Relaxed surfaces of TaCuTl2Te4 (C2/c)

Miller indices refer to the conventional cell with roughly a = 15.1 Å, b = 6.0 Å, c = 12.9 Å, beta = 117.0°. A slab's termination, or an adsorbate's site, needn't be the most stable one. Unless it was free, the lattice is the bulk crystal's, which may come from another functional.

A (100) slab (4 Cu, 4 Ta, 16 Te and 8 Tl atoms), relaxed in r2SCAN+rVV10:
32
Lattice="5.873 0 0 0 13.0942 0 0 0 26.4726" pbc="T T F"
Tl 3.834 4.373 7.606
Tl 2.038 10.92 7.606
Te 4.262 0.567 7.766
Te 1.611 7.115 7.766
Te 1.301 3.194 9.319
Te 4.572 9.741 9.319
Cu 5.742 1.077 9.844
Cu 0.131 7.624 9.844
Ta 2.83 1.149 9.863
Ta 3.043 7.697 9.863
Te 4.49 5.604 10.494
Te 1.383 12.151 10.494
Te 4.321 1.719 11.944
Te 1.552 8.266 11.944
Tl 1.616 4.948 12.317
Tl 4.257 11.495 12.317
Tl 1.32 1.745 14.155
Tl 4.553 8.292 14.155
Te 4.489 4.973 14.529
Te 1.384 11.521 14.529
Te 4.319 1.089 15.978
Te 1.553 7.636 15.978
Ta 0.107 5.543 16.61
Cu 3.067 5.616 16.628
Ta 5.766 12.09 16.61
Cu 2.806 12.163 16.628
Te 1.636 3.499 17.154
Te 4.237 10.046 17.154
Te 4.547 6.125 18.706
Te 1.326 12.672 18.706
Tl 4.975 2.32 18.867
Tl 0.898 8.867 18.867
